Relaxed structures from a DFT study of gaseous ZrCl3(OPh); name: trichloro(phenoxo)zirconium

They can include metastable forms and fragments. An ion may have rearranged or come apart. Learned potentials proposed many of the starting structures.

The neutral form of ZrCl3(OPh) (6 C, 3 Cl, 5 H, 1 O and 1 Zr atoms, singlet), relaxed in ωB97X-D3(BJ):
16
pbc="F F F"
Zr -1.974 1.505 2.199
Cl -0.701 2.2 4.027
Cl -3.634 0.019 2.89
Cl -2.925 3.345 1.122
C 0.8 -1.031 0.465
C 1.622 -1.645 -0.481
C 1.609 -1.221 -1.812
C 0.77 -0.174 -2.197
C -0.057 0.451 -1.263
C -0.034 0.014 0.063
O -0.841 0.622 0.983
H 0.797 -1.349 1.51
H 2.277 -2.464 -0.173
H 2.254 -1.707 -2.548
H 0.756 0.163 -3.238
H -0.72 1.272 -1.546

The cation of ZrCl3(OPh) (6 C, 3 Cl, 5 H, 1 O and 1 Zr atoms, charge +1, doublet), relaxed in ωB97X-D3(BJ):
16
pbc="F F F"
Zr -2 1.552 2.2
Cl -0.823 2.648 3.829
Cl -3.626 0.18 3.051
Cl -2.855 3.017 0.652
C 0.791 -1.28 0.441
C 1.545 -1.795 -0.581
C 1.552 -1.153 -1.849
C 0.789 0.023 -2.086
C 0.025 0.557 -1.082
C 0.011 -0.088 0.209
O -0.698 0.396 1.166
H 0.753 -1.739 1.432
H 2.141 -2.698 -0.429
H 2.158 -1.572 -2.658
H 0.816 0.494 -3.072
H -0.578 1.458 -1.222

The anion of ZrCl3(OPh) (6 C, 3 Cl, 5 H, 1 O and 1 Zr atoms, charge -1, doublet), relaxed in ωB97X-D3(BJ):
16
pbc="F F F"
Zr -2.196 2.19 1.142
Cl -1.455 1.596 3.388
Cl -4.324 2.152 -0.039
Cl -1.872 4.598 1.31
C 0.819 -0.268 0.763
C 1.904 -1.061 0.392
C 1.941 -1.689 -0.858
C 0.866 -1.513 -1.736
C -0.225 -0.721 -1.378
C -0.261 -0.086 -0.122
O -1.307 0.661 0.222
H 0.775 0.22 1.741
H 2.735 -1.192 1.094
H 2.795 -2.31 -1.143
H 0.878 -1.999 -2.717
H -1.071 -0.577 -2.057

The neutral form of ZrCl2(OPh) (6 C, 2 Cl, 5 H, 1 O and 1 Zr atoms, doublet), relaxed in ωB97X-D3(BJ):
15
pbc="F F F"
Zr -2.857 2.042 0.56
Cl -2.728 4.293 -0.11
Cl -4.786 1.095 1.514
C -0.2 -1.153 0.551
C 0.927 -1.941 0.315
C 2.012 -1.428 -0.401
C 1.965 -0.118 -0.883
C 0.843 0.68 -0.653
C -0.235 0.156 0.064
O -1.334 0.931 0.291
H -1.057 -1.54 1.108
H 0.957 -2.966 0.695
H 2.893 -2.049 -0.583
H 2.81 0.291 -1.444
H 0.791 1.707 -1.023

The cation of ZrCl2(OPh) (6 C, 2 Cl, 5 H, 1 O and 1 Zr atoms, charge +1, singlet), relaxed in ωB97X-D3(BJ):
15
pbc="F F F"
Zr -2.655 2.161 0.953
Cl -2.727 3.783 -0.644
Cl -4.555 0.909 1.056
C -0.2 -1.094 0.675
C 0.838 -1.93 0.263
C 1.876 -1.428 -0.526
C 1.886 -0.084 -0.91
C 0.858 0.769 -0.508
C -0.162 0.24 0.278
O -1.197 1.087 0.685
H -1.023 -1.467 1.289
H 0.833 -2.982 0.561
H 2.685 -2.09 -0.845
H 2.699 0.305 -1.528
H 0.846 1.822 -0.8

The anion of ZrCl2(OPh) (6 C, 2 Cl, 5 H, 1 O and 1 Zr atoms, charge -1, singlet), relaxed in ωB97X-D3(BJ):
15
pbc="F F F"
Zr -3.331 0.981 0.936
Cl -4.051 3.163 0.245
Cl -4.666 -0.522 2.249
C 0.792 0.345 0.921
C 2.089 -0.017 0.56
C 2.34 -0.671 -0.651
C 1.265 -0.96 -1.499
C -0.037 -0.602 -1.15
C -0.29 0.057 0.068
O -1.529 0.4 0.406
H 0.581 0.857 1.864
H 2.919 0.216 1.236
H 3.36 -0.953 -0.93
H 1.444 -1.473 -2.45
H -0.885 -0.82 -1.804
